Relaxed surfaces of RhFe2BO6 (Pm)

Miller indices refer to the conventional cell with roughly a = 8.7 Å, b = 3.0 Å, c = 8.7 Å, beta = 120.0°. A slab's termination, or an adsorbate's site, needn't be the most stable one. Unless it was free, the lattice is the bulk crystal's, which may come from another functional.

A (010) slab with O2H added as an adsorbate (B12Fe24HO74Rh12, net moment 1 μB), relaxed in r2SCAN+U with the first 40 atoms held:
123
Lattice="8.8831 0 0 0.0735 15.2618 0 0 0 22.1487" pbc="T T F"
O 1.988 1.541 5.858
O 4.912 5.307 5.869
O 6.464 9.17 5.858
O 0.508 12.935 5.867
O 6.516 0.861 5.982
O 7.615 4.439 5.981
B 8.852 5.053 6.02
O 0.086 6.447 5.954
O 2.11 8.491 5.981
O 3.21 12.07 5.979
B 4.447 12.683 6.02
O 4.566 14.077 5.953
Fe 3.062 0.155 6.145
Rh 3.08 5.054 6.081
Fe 7.539 7.786 6.146
Rh 7.558 12.688 6.08
Fe 7.195 2.505 6.177
O 1.121 4.315 6.178
Fe 2.792 10.134 6.175
O 5.598 11.945 6.18
Fe 1.4 2.557 7.294
Fe 5.878 10.189 7.295
Fe 5.959 5.184 7.414
Fe 1.554 12.814 7.414
O 4.235 1.196 7.504
B 4.457 2.564 7.514
O 5.734 3.076 7.54
O 3.352 3.382 7.532
O 6.731 6.904 7.53
Rh 1.345 7.439 7.478
O 8.713 8.827 7.501
B 0.053 10.195 7.511
O 1.329 10.707 7.538
O 7.83 11.013 7.527
O 2.327 14.535 7.528
Rh 5.824 15.071 7.479
O 8.419 2.264 7.57
O 2.774 6.142 7.587
O 4.014 9.896 7.571
O 7.256 13.776 7.589
O 6.615 0.68 9.034
O 1.796 1.619 8.982
O 4.939 5.388 8.99
O 0.211 6.455 9.017
O 2.208 8.304 9.032
O 6.272 9.271 9.01
O 0.531 13.012 8.994
O 4.7 14.092 9.024
O 7.604 4.568 9.113
Rh 3.036 4.881 9.105
B 8.878 5.068 9.117
Fe 2.935 10.057 9.148
O 3.203 12.207 9.1
Rh 7.51 12.501 9.096
B 4.482 12.695 9.11
Fe 2.913 0.116 9.163
Fe 7.334 2.453 9.156
O 1.08 4.238 9.244
Fe 7.383 7.757 9.173
O 5.563 11.862 9.222
O 8.726 8.85 10.435
O 4.26 1.213 10.451
Fe 1.368 2.548 10.509
B 4.493 2.57 10.517
O 5.747 3.105 10.486
Fe 6.005 5.18 10.497
Rh 1.345 7.403 10.549
B 0.084 10.196 10.512
O 1.339 10.733 10.486
Fe 1.63 12.784 10.487
Rh 5.828 15.044 10.545
O 3.35 3.408 10.6
O 2.827 6.104 10.629
Fe 5.85 10.147 10.593
O 7.824 11.046 10.6
O 7.191 13.663 10.625
O 8.384 2.342 10.745
O 6.838 6.878 10.701
O 3.978 9.977 10.727
O 2.443 14.503 10.693
O 6.673 0.712 12.016
O 2.265 8.337 12.003
O 0.559 13.012 12.036
O 1.863 1.548 12.092
O 4.959 5.379 12.059
O 0.188 6.424 12.093
O 4.694 14.059 12.097
O 1.115 4.242 12.25
Rh 3.062 4.893 12.204
B 8.889 5.066 12.213
O 6.31 9.169 12.179
O 3.246 12.159 12.229
Rh 7.548 12.507 12.197
B 4.521 12.682 12.214
O 7.638 4.501 12.269
O 5.609 11.851 12.291
Fe 2.959 0.026 12.432
Fe 7.433 2.416 12.428
Fe 3.009 10.053 12.389
Fe 7.425 7.664 12.461
Fe 1.719 12.689 13.44
Fe 1.473 2.68 13.484
Fe 6.099 5.055 13.471
O 8.833 8.831 13.507
O 4.355 1.158 13.561
B 4.481 2.528 13.645
O 5.732 3.12 13.619
O 2.809 6.133 13.643
Rh 1.564 7.487 13.571
B 0.08 10.198 13.584
O 1.334 10.782 13.604
O 7.832 11.019 13.577
O 7.316 13.759 13.637
Rh 6.049 15.087 13.574
O 3.336 3.32 13.725
Fe 5.952 10.173 13.727
O 4.139 9.971 13.825
O 2.386 14.298 13.832
O 8.629 2.336 13.875
O 6.811 6.635 13.851
O 6.241 9.73 15.544
O 7.562 9.821 16.039
H 7.455 10.497 16.724

A (010) slab with O2H added as an adsorbate (B12Fe24HO74Rh12, net moment 3 μB), relaxed in r2SCAN+U with the first 40 atoms held:
123
Lattice="8.8831 0 0 0.0735 15.2618 0 0 0 22.1487" pbc="T T F"
O 1.988 1.541 5.858
O 4.912 5.307 5.869
O 6.464 9.17 5.858
O 0.508 12.935 5.867
O 6.516 0.861 5.982
O 7.615 4.439 5.981
B 8.852 5.053 6.02
O 0.086 6.447 5.954
O 2.11 8.491 5.981
O 3.21 12.07 5.979
B 4.447 12.683 6.02
O 4.566 14.077 5.953
Fe 3.062 0.155 6.145
Rh 3.08 5.054 6.081
Fe 7.539 7.786 6.146
Rh 7.558 12.688 6.08
Fe 7.195 2.505 6.177
O 1.121 4.315 6.178
Fe 2.792 10.134 6.175
O 5.598 11.945 6.18
Fe 1.4 2.557 7.294
Fe 5.878 10.189 7.295
Fe 5.959 5.184 7.414
Fe 1.554 12.814 7.414
O 4.235 1.196 7.504
B 4.457 2.564 7.514
O 5.734 3.076 7.54
O 3.352 3.382 7.532
O 6.731 6.904 7.53
Rh 1.345 7.439 7.478
O 8.713 8.827 7.501
B 0.053 10.195 7.511
O 1.329 10.707 7.538
O 7.83 11.013 7.527
O 2.327 14.535 7.528
Rh 5.824 15.071 7.479
O 8.419 2.264 7.57
O 2.774 6.142 7.587
O 4.014 9.896 7.571
O 7.256 13.776 7.589
O 6.606 0.683 9.036
O 1.795 1.617 8.98
O 4.937 5.392 8.992
O 0.209 6.462 9.029
O 2.201 8.307 9.036
O 6.271 9.275 9.01
O 0.534 13.011 8.988
O 4.694 14.091 9.023
O 7.6 4.577 9.128
Rh 3.033 4.881 9.105
B 8.876 5.071 9.127
Fe 2.918 10.065 9.126
O 3.197 12.204 9.11
Rh 7.513 12.514 9.101
B 4.472 12.702 9.124
Fe 2.924 0.119 9.165
Fe 7.326 2.439 9.156
O 1.077 4.241 9.247
Fe 7.378 7.759 9.179
O 5.558 11.877 9.259
O 8.724 8.851 10.445
O 4.244 1.218 10.456
Fe 1.362 2.536 10.508
B 4.484 2.569 10.52
O 5.736 3.108 10.489
Fe 6.006 5.178 10.494
B 0.087 10.197 10.526
O 1.352 10.724 10.53
Fe 1.61 12.801 10.481
O 3.339 3.414 10.605
O 2.824 6.103 10.63
Rh 1.339 7.403 10.555
Fe 5.845 10.208 10.552
O 7.836 11.048 10.595
O 7.309 13.743 10.621
Rh 5.829 15.035 10.554
O 8.38 2.343 10.748
O 6.815 6.907 10.725
O 3.974 9.969 10.706
O 2.453 14.498 10.694
O 6.666 0.708 12.025
O 2.263 8.335 12.015
O 0.552 13.019 12.033
O 1.855 1.534 12.093
O 4.956 5.37 12.059
O 0.176 6.424 12.104
O 4.691 14.015 12.107
Rh 3.059 4.885 12.203
B 8.883 5.062 12.22
O 6.294 9.224 12.186
Rh 7.541 12.51 12.181
B 4.509 12.651 12.226
O 1.111 4.242 12.257
O 7.633 4.499 12.273
Fe 2.973 10.059 12.313
O 5.605 11.805 12.267
O 3.237 12.125 12.268
Fe 2.965 0.016 12.431
Fe 7.429 2.396 12.428
Fe 7.393 7.661 12.487
Fe 1.684 12.69 13.442
Fe 1.464 2.666 13.483
Fe 6.095 5.034 13.466
O 8.825 8.791 13.527
O 4.343 1.15 13.562
B 4.472 2.518 13.644
O 5.723 3.111 13.627
O 2.816 6.122 13.638
Rh 1.555 7.456 13.572
B 0.056 10.157 13.596
Fe 5.951 10.261 13.631
O 1.306 10.762 13.622
O 7.792 10.952 13.593
O 7.309 13.74 13.627
Rh 6.044 15.072 13.579
O 3.327 3.314 13.719
O 4.232 9.977 13.728
O 2.384 14.283 13.832
O 8.624 2.339 13.884
O 6.788 6.624 13.868
O 6.334 9.312 15.101
O 5.877 10.519 15.726
H 4.92 10.33 15.812

A (010) slab with O2H added as an adsorbate (B12Fe24HO74Rh12, net moment 1 μB), relaxed in r2SCAN+U with the first 40 atoms held:
123
Lattice="8.8831 0 0 0.0735 15.2618 0 0 0 22.1487" pbc="T T F"
O 1.988 1.541 5.858
O 4.912 5.307 5.869
O 6.464 9.17 5.858
O 0.508 12.935 5.867
O 6.516 0.861 5.982
O 7.615 4.439 5.981
B 8.852 5.053 6.02
O 0.086 6.447 5.954
O 2.11 8.491 5.981
O 3.21 12.07 5.979
B 4.447 12.683 6.02
O 4.566 14.077 5.953
Fe 3.062 0.155 6.145
Rh 3.08 5.054 6.081
Fe 7.539 7.786 6.146
Rh 7.558 12.688 6.08
Fe 7.195 2.505 6.177
O 1.121 4.315 6.178
Fe 2.792 10.134 6.175
O 5.598 11.945 6.18
Fe 1.4 2.557 7.294
Fe 5.878 10.189 7.295
Fe 5.959 5.184 7.414
Fe 1.554 12.814 7.414
O 4.235 1.196 7.504
B 4.457 2.564 7.514
O 5.734 3.076 7.54
O 3.352 3.382 7.532
O 6.731 6.904 7.53
Rh 1.345 7.439 7.478
O 8.713 8.827 7.501
B 0.053 10.195 7.511
O 1.329 10.707 7.538
O 7.83 11.013 7.527
O 2.327 14.535 7.528
Rh 5.824 15.071 7.479
O 8.419 2.264 7.57
O 2.774 6.142 7.587
O 4.014 9.896 7.571
O 7.256 13.776 7.589
O 6.609 0.682 9.037
O 1.796 1.624 8.982
O 4.937 5.392 8.989
O 0.213 6.461 9.024
O 2.201 8.316 9.03
O 6.272 9.269 9.006
O 0.534 13.011 8.991
O 4.695 14.094 9.03
O 7.604 4.572 9.123
Rh 3.035 4.884 9.106
B 8.878 5.072 9.127
Fe 2.918 10.077 9.133
O 3.193 12.211 9.104
Rh 7.509 12.514 9.108
B 4.47 12.703 9.123
Fe 2.922 0.12 9.164
Fe 7.335 2.432 9.157
Fe 7.388 7.763 9.152
O 1.081 4.245 9.254
O 5.554 11.876 9.255
O 4.247 1.228 10.455
Fe 1.37 2.546 10.509
B 4.487 2.576 10.527
O 5.743 3.114 10.502
Fe 6.011 5.161 10.479
O 8.713 8.844 10.477
B 0.071 10.2 10.539
O 1.329 10.731 10.517
Fe 1.602 12.811 10.497
O 3.347 3.427 10.613
O 2.839 6.116 10.624
Rh 1.352 7.409 10.551
Fe 5.831 10.191 10.552
O 7.814 11.042 10.616
O 7.307 13.744 10.632
Rh 5.827 15.042 10.56
O 6.845 6.872 10.683
O 3.964 9.987 10.718
O 2.436 14.519 10.695
O 8.386 2.36 10.755
O 6.664 0.724 12.032
O 2.271 8.349 12
O 0.536 13.024 12.045
O 1.861 1.56 12.099
O 4.982 5.399 12.064
O 0.2 6.435 12.096
O 6.282 9.161 12.144
O 4.681 14.059 12.112
Rh 3.078 4.91 12.207
B 0.024 5.077 12.229
O 3.211 12.176 12.222
Rh 7.519 12.519 12.205
B 4.492 12.69 12.214
O 1.133 4.26 12.269
O 7.654 4.52 12.301
Fe 2.954 10.098 12.349
O 5.58 11.85 12.276
Fe 2.961 0.036 12.431
Fe 7.441 2.4 12.435
Fe 7.448 7.696 12.363
Fe 1.683 12.712 13.449
Fe 1.477 2.683 13.496
Fe 6.121 5.061 13.458
O 8.824 8.812 13.503
O 4.349 1.191 13.572
O 5.73 3.156 13.644
O 2.843 6.158 13.641
Rh 1.581 7.494 13.568
Fe 5.894 10.191 13.646
B 8.917 10.188 13.614
O 1.275 10.795 13.605
O 7.29 13.757 13.638
Rh 6.034 15.098 13.592
B 4.477 2.556 13.658
O 3.333 3.352 13.73
O 7.758 10.953 13.677
O 4.1 10.071 13.807
O 2.373 14.313 13.83
O 8.634 2.357 13.891
O 6.835 6.698 13.878
H 6.98 7.592 14.95
O 6.019 9.167 15.342
O 7.068 8.412 15.638

A (010) slab with O2H added as an adsorbate (B12Fe24HO74Rh12, net moment 1 μB), relaxed in r2SCAN+U with the first 40 atoms held:
123
Lattice="8.8831 0 0 0.0735 15.2618 0 0 0 22.1487" pbc="T T F"
O 1.988 1.541 5.858
O 4.912 5.307 5.869
O 6.464 9.17 5.858
O 0.508 12.935 5.867
O 6.516 0.861 5.982
O 7.615 4.439 5.981
B 8.852 5.053 6.02
O 0.086 6.447 5.954
O 2.11 8.491 5.981
O 3.21 12.07 5.979
B 4.447 12.683 6.02
O 4.566 14.077 5.953
Fe 3.062 0.155 6.145
Rh 3.08 5.054 6.081
Fe 7.539 7.786 6.146
Rh 7.558 12.688 6.08
Fe 7.195 2.505 6.177
O 1.121 4.315 6.178
Fe 2.792 10.134 6.175
O 5.598 11.945 6.18
Fe 1.4 2.557 7.294
Fe 5.878 10.189 7.295
Fe 5.959 5.184 7.414
Fe 1.554 12.814 7.414
O 4.235 1.196 7.504
B 4.457 2.564 7.514
O 5.734 3.076 7.54
O 3.352 3.382 7.532
O 6.731 6.904 7.53
Rh 1.345 7.439 7.478
O 8.713 8.827 7.501
B 0.053 10.195 7.511
O 1.329 10.707 7.538
O 7.83 11.013 7.527
O 2.327 14.535 7.528
Rh 5.824 15.071 7.479
O 8.419 2.264 7.57
O 2.774 6.142 7.587
O 4.014 9.896 7.571
O 7.256 13.776 7.589
O 6.61 0.684 9.036
O 1.796 1.625 8.983
O 4.938 5.392 8.99
O 0.213 6.462 9.024
O 2.202 8.317 9.03
O 6.272 9.269 9.006
O 0.534 13.01 8.992
O 4.696 14.095 9.03
O 7.603 4.574 9.122
Rh 3.036 4.885 9.106
B 8.878 5.073 9.126
Fe 2.919 10.077 9.132
O 3.194 12.212 9.104
Rh 7.509 12.514 9.109
B 4.472 12.704 9.124
Fe 2.922 0.122 9.164
Fe 7.335 2.435 9.158
Fe 7.388 7.762 9.156
O 1.081 4.246 9.254
O 5.555 11.877 9.257
O 4.247 1.23 10.455
Fe 1.369 2.548 10.51
B 4.487 2.579 10.526
O 5.742 3.116 10.501
Fe 6.01 5.165 10.483
O 8.717 8.848 10.467
B 0.073 10.202 10.538
O 1.333 10.733 10.523
Fe 1.604 12.814 10.498
O 3.347 3.429 10.613
O 2.84 6.118 10.625
Rh 1.352 7.411 10.551
Fe 5.834 10.187 10.555
O 7.816 11.044 10.616
O 7.301 13.742 10.632
Rh 5.828 15.046 10.559
O 6.844 6.876 10.689
O 3.966 9.991 10.716
O 2.437 14.521 10.695
O 8.385 2.363 10.756
O 6.666 0.728 12.03
O 2.274 8.351 11.999
O 0.536 13.028 12.044
O 1.862 1.563 12.1
O 4.982 5.403 12.067
O 0.199 6.44 12.098
O 6.28 9.165 12.149
O 4.682 14.062 12.111
Rh 3.078 4.913 12.208
B 8.906 5.081 12.229
O 3.211 12.181 12.221
Rh 7.52 12.521 12.207
B 4.491 12.694 12.217
O 1.132 4.263 12.268
O 7.653 4.525 12.301
Fe 2.949 10.103 12.339
O 5.579 11.853 12.286
Fe 2.963 0.041 12.431
Fe 7.439 2.408 12.436
Fe 7.439 7.691 12.381
Fe 1.476 2.687 13.496
Fe 6.122 5.073 13.465
O 8.827 8.815 13.497
Fe 1.682 12.716 13.45
O 4.351 1.195 13.57
O 5.731 3.162 13.643
O 2.84 6.159 13.642
Rh 1.581 7.497 13.567
Fe 5.89 10.203 13.648
B 8.917 10.19 13.612
O 1.274 10.799 13.604
O 7.292 13.762 13.638
Rh 6.037 15.102 13.59
B 4.48 2.561 13.657
O 3.334 3.355 13.729
O 7.757 10.954 13.675
O 4.102 10.077 13.797
O 2.375 14.316 13.83
O 8.634 2.361 13.89
O 6.835 6.701 13.889
H 7.014 7.682 15.01
O 5.983 9.205 15.332
O 7.089 8.513 15.634

A (010) slab with O2H added as an adsorbate (B12Fe24HO74Rh12, net moment 1 μB), relaxed in r2SCAN+U with the first 40 atoms held:
123
Lattice="8.8831 0 0 0.0735 15.2618 0 0 0 22.1487" pbc="T T F"
O 1.988 1.541 5.858
O 4.912 5.307 5.869
O 6.464 9.17 5.858
O 0.508 12.935 5.867
O 6.516 0.861 5.982
O 7.615 4.439 5.981
B 8.852 5.053 6.02
O 0.086 6.447 5.954
O 2.11 8.491 5.981
O 3.21 12.07 5.979
B 4.447 12.683 6.02
O 4.566 14.077 5.953
Fe 3.062 0.155 6.145
Rh 3.08 5.054 6.081
Fe 7.539 7.786 6.146
Rh 7.558 12.688 6.08
Fe 7.195 2.505 6.177
O 1.121 4.315 6.178
Fe 2.792 10.134 6.175
O 5.598 11.945 6.18
Fe 1.4 2.557 7.294
Fe 5.878 10.189 7.295
Fe 5.959 5.184 7.414
Fe 1.554 12.814 7.414
O 4.235 1.196 7.504
B 4.457 2.564 7.514
O 5.734 3.076 7.54
O 3.352 3.382 7.532
O 6.731 6.904 7.53
Rh 1.345 7.439 7.478
O 8.713 8.827 7.501
B 0.053 10.195 7.511
O 1.329 10.707 7.538
O 7.83 11.013 7.527
O 2.327 14.535 7.528
Rh 5.824 15.071 7.479
O 8.419 2.264 7.57
O 2.774 6.142 7.587
O 4.014 9.896 7.571
O 7.256 13.776 7.589
O 6.608 0.684 9.036
O 1.796 1.622 8.981
O 4.936 5.396 8.988
O 0.215 6.462 9.026
O 2.198 8.313 9.034
O 6.278 9.275 9.015
O 0.534 13.02 8.988
O 4.696 14.094 9.028
O 7.605 4.573 9.124
Rh 3.035 4.883 9.105
B 8.88 5.074 9.128
Fe 7.382 7.764 9.145
Fe 2.923 10.071 9.147
O 3.197 12.208 9.106
Rh 7.511 12.517 9.105
B 4.474 12.702 9.121
Fe 2.923 0.117 9.164
Fe 7.336 2.43 9.157
O 5.557 11.875 9.246
O 1.081 4.245 9.254
O 4.246 1.23 10.454
Fe 1.373 2.541 10.509
B 4.485 2.577 10.525
O 5.74 3.118 10.501
Fe 6.018 5.162 10.468
O 8.708 8.837 10.522
B 0.07 10.202 10.541
O 1.324 10.727 10.481
Fe 1.609 12.801 10.487
O 3.344 3.426 10.611
O 2.844 6.113 10.625
Rh 1.357 7.404 10.56
Fe 5.83 10.205 10.567
O 7.817 11.044 10.612
O 7.305 13.747 10.625
Rh 5.827 15.042 10.558
O 6.859 6.866 10.681
O 3.967 9.981 10.73
O 2.445 14.51 10.694
O 8.387 2.365 10.755
O 6.66 0.724 12.029
O 2.276 8.342 12.007
O 0.558 13.015 12.039
O 1.862 1.554 12.097
O 4.982 5.393 12.058
O 0.209 6.431 12.113
O 6.304 9.156 12.142
O 4.689 14.059 12.112
Rh 3.077 4.905 12.208
B 0.029 5.076 12.248
O 3.24 12.159 12.248
Rh 7.538 12.524 12.197
B 4.514 12.685 12.215
O 1.134 4.255 12.281
O 7.656 4.523 12.328
Fe 7.519 7.758 12.309
O 5.602 11.851 12.257
Fe 2.964 0.026 12.431
Fe 7.45 2.383 12.434
Fe 3.006 10.075 12.403
Fe 6.099 5.02 13.443
Fe 1.703 12.704 13.447
Fe 1.477 2.667 13.5
O 8.84 8.82 13.539
O 4.346 1.179 13.578
O 5.724 3.14 13.65
O 2.86 6.156 13.648
Rh 1.602 7.499 13.584
B 0.072 10.202 13.61
O 1.326 10.783 13.605
O 7.815 10.985 13.629
O 7.311 13.762 13.627
Rh 6.041 15.088 13.594
B 4.469 2.54 13.661
O 3.331 3.343 13.73
Fe 5.945 10.154 13.685
O 4.134 9.959 13.845
O 2.377 14.312 13.832
O 8.635 2.343 13.894
O 6.819 6.71 13.857
H 6.692 7.307 14.689
O 6.425 9.469 15.546
O 6.596 8.224 15.868

A (010) slab with O2H added as an adsorbate (B12Fe24HO74Rh12, net moment 1 μB), relaxed in r2SCAN+U with the first 40 atoms held:
123
Lattice="8.8831 0 0 0.0735 15.2618 0 0 0 22.1487" pbc="T T F"
O 1.988 1.541 5.858
O 4.912 5.307 5.869
O 6.464 9.17 5.858
O 0.508 12.935 5.867
O 6.516 0.861 5.982
O 7.615 4.439 5.981
B 8.852 5.053 6.02
O 0.086 6.447 5.954
O 2.11 8.491 5.981
O 3.21 12.07 5.979
B 4.447 12.683 6.02
O 4.566 14.077 5.953
Fe 3.062 0.155 6.145
Rh 3.08 5.054 6.081
Fe 7.539 7.786 6.146
Rh 7.558 12.688 6.08
Fe 7.195 2.505 6.177
O 1.121 4.315 6.178
Fe 2.792 10.134 6.175
O 5.598 11.945 6.18
Fe 1.4 2.557 7.294
Fe 5.878 10.189 7.295
Fe 5.959 5.184 7.414
Fe 1.554 12.814 7.414
O 4.235 1.196 7.504
B 4.457 2.564 7.514
O 5.734 3.076 7.54
O 3.352 3.382 7.532
O 6.731 6.904 7.53
Rh 1.345 7.439 7.478
O 8.713 8.827 7.501
B 0.053 10.195 7.511
O 1.329 10.707 7.538
O 7.83 11.013 7.527
O 2.327 14.535 7.528
Rh 5.824 15.071 7.479
O 8.419 2.264 7.57
O 2.774 6.142 7.587
O 4.014 9.896 7.571
O 7.256 13.776 7.589
O 6.608 0.685 9.036
O 1.795 1.621 8.98
O 4.935 5.397 8.986
O 0.214 6.462 9.026
O 2.199 8.311 9.035
O 6.277 9.274 9.014
O 0.534 13.02 8.987
O 4.697 14.094 9.026
O 7.605 4.573 9.128
Rh 3.035 4.882 9.105
B 8.88 5.074 9.13
Fe 2.924 10.069 9.147
O 3.199 12.207 9.105
Rh 7.512 12.517 9.105
B 4.475 12.702 9.121
Fe 2.924 0.117 9.163
Fe 7.336 2.43 9.157
Fe 7.383 7.763 9.151
O 5.559 11.876 9.249
O 1.081 4.245 9.256
O 4.246 1.229 10.454
Fe 1.374 2.539 10.509
B 4.486 2.576 10.523
O 5.741 3.117 10.497
Fe 6.017 5.164 10.465
O 8.71 8.838 10.511
B 0.073 10.2 10.537
O 1.327 10.727 10.48
Fe 1.612 12.8 10.484
O 3.343 3.424 10.609
O 2.841 6.11 10.626
Rh 1.356 7.404 10.56
Fe 5.835 10.202 10.567
O 7.82 11.044 10.611
O 7.306 13.747 10.624
Rh 5.827 15.041 10.556
O 6.859 6.868 10.689
O 3.971 9.982 10.729
O 2.449 14.508 10.692
O 8.389 2.364 10.756
O 6.66 0.721 12.029
O 2.283 8.342 12.004
O 0.563 13.016 12.036
O 1.862 1.551 12.095
O 4.979 5.383 12.052
O 0.205 6.431 12.12
O 6.304 9.158 12.146
O 4.694 14.056 12.11
Rh 3.075 4.9 12.207
O 3.246 12.156 12.25
Rh 7.544 12.525 12.196
B 4.52 12.682 12.218
O 1.133 4.254 12.286
O 7.656 4.519 12.333
B 0.028 5.074 12.253
Fe 7.508 7.75 12.335
O 5.61 11.849 12.268
Fe 2.966 0.023 12.428
Fe 7.455 2.376 12.435
Fe 3.011 10.073 12.4
Fe 6.096 5.006 13.436
Fe 1.707 12.702 13.444
Fe 1.477 2.663 13.5
O 8.849 8.821 13.526
O 4.345 1.17 13.577
O 2.859 6.151 13.647
Rh 1.606 7.498 13.58
B 0.078 10.203 13.603
O 1.333 10.783 13.602
O 7.822 10.989 13.624
O 7.318 13.762 13.626
Rh 6.043 15.082 13.593
B 4.468 2.532 13.661
O 5.723 3.13 13.652
O 3.331 3.336 13.729
Fe 5.951 10.158 13.692
O 4.145 9.961 13.842
O 2.38 14.31 13.831
O 8.636 2.336 13.896
O 6.791 6.703 13.869
H 6.465 7.282 14.667
O 6.465 9.378 15.413
O 6.116 8.179 15.787

A (010) slab with O2H added as an adsorbate (B12Fe24HO74Rh12, net moment 0.7 μB), relaxed in r2SCAN+U with the first 40 atoms held:
123
Lattice="8.8831 0 0 0.0735 15.2618 0 0 0 22.1487" pbc="T T F"
O 1.988 1.541 5.858
O 4.912 5.307 5.869
O 6.464 9.17 5.858
O 0.508 12.935 5.867
O 6.516 0.861 5.982
O 7.615 4.439 5.981
B 8.852 5.053 6.02
O 0.086 6.447 5.954
O 2.11 8.491 5.981
O 3.21 12.07 5.979
B 4.447 12.683 6.02
O 4.566 14.077 5.953
Fe 3.062 0.155 6.145
Rh 3.08 5.054 6.081
Fe 7.539 7.786 6.146
Rh 7.558 12.688 6.08
Fe 7.195 2.505 6.177
O 1.121 4.315 6.178
Fe 2.792 10.134 6.175
O 5.598 11.945 6.18
Fe 1.4 2.557 7.294
Fe 5.878 10.189 7.295
Fe 5.959 5.184 7.414
Fe 1.554 12.814 7.414
O 4.235 1.196 7.504
B 4.457 2.564 7.514
O 5.734 3.076 7.54
O 3.352 3.382 7.532
O 6.731 6.904 7.53
Rh 1.345 7.439 7.478
O 8.713 8.827 7.501
B 0.053 10.195 7.511
O 1.329 10.707 7.538
O 7.83 11.013 7.527
O 2.327 14.535 7.528
Rh 5.824 15.071 7.479
O 8.419 2.264 7.57
O 2.774 6.142 7.587
O 4.014 9.896 7.571
O 7.256 13.776 7.589
O 6.618 0.678 9.033
O 1.797 1.618 8.982
O 4.94 5.383 8.992
O 0.212 6.453 9.012
O 2.21 8.3 9.031
O 6.272 9.279 9.023
O 0.533 13.01 8.997
O 4.701 14.093 9.02
O 7.607 4.564 9.109
Rh 3.038 4.876 9.103
B 8.88 5.067 9.113
O 3.207 12.208 9.09
Rh 7.512 12.496 9.091
B 4.486 12.692 9.092
Fe 2.909 0.112 9.164
Fe 7.338 2.456 9.156
O 1.082 4.233 9.239
Fe 7.374 7.764 9.176
Fe 2.942 10.055 9.154
O 5.566 11.859 9.182
O 8.732 8.843 10.436
O 4.269 1.205 10.451
Fe 1.371 2.544 10.511
B 4.499 2.563 10.515
O 5.752 3.099 10.484
Fe 6.01 5.177 10.5
Rh 1.349 7.399 10.546
B 0.088 10.191 10.502
O 1.339 10.731 10.463
Fe 1.639 12.773 10.492
Rh 5.833 15.038 10.539
O 3.356 3.4 10.595
O 2.81 6.085 10.628
Fe 5.85 10.145 10.631
O 7.827 11.04 10.591
O 7.171 13.646 10.615
O 8.386 2.335 10.743
O 6.846 6.868 10.697
O 3.976 9.967 10.729
O 2.441 14.499 10.691
O 6.674 0.704 12.015
O 2.273 8.327 11.998
O 0.561 13.004 12.036
O 1.868 1.542 12.091
O 4.963 5.374 12.061
O 0.196 6.416 12.088
O 4.7 14.06 12.088
O 1.121 4.232 12.249
Rh 3.068 4.884 12.205
B 8.895 5.059 12.21
O 6.308 9.142 12.189
O 5.611 11.843 12.203
O 3.248 12.162 12.204
Rh 7.547 12.496 12.185
B 4.529 12.676 12.175
O 7.644 4.494 12.265
Fe 2.963 0.018 12.434
Fe 7.433 2.409 12.427
Fe 3.034 10.048 12.413
Fe 7.437 7.659 12.46
Fe 1.729 12.678 13.436
Fe 1.477 2.671 13.486
Fe 6.106 5.05 13.473
O 8.85 8.825 13.512
O 4.359 1.152 13.562
B 4.488 2.521 13.642
O 5.739 3.113 13.613
O 2.815 6.124 13.646
Rh 1.578 7.486 13.567
B 0.089 10.198 13.566
O 1.345 10.779 13.586
O 7.839 11.002 13.555
O 7.313 13.746 13.622
Rh 6.048 15.072 13.575
O 3.342 3.315 13.717
Fe 5.979 10.074 13.817
O 2.393 14.288 13.83
O 8.633 2.326 13.87
O 6.825 6.625 13.851
O 4.112 9.971 13.86
O 6.45 9.386 15.519
O 5.938 10.695 15.929
H 5.018 10.473 16.145
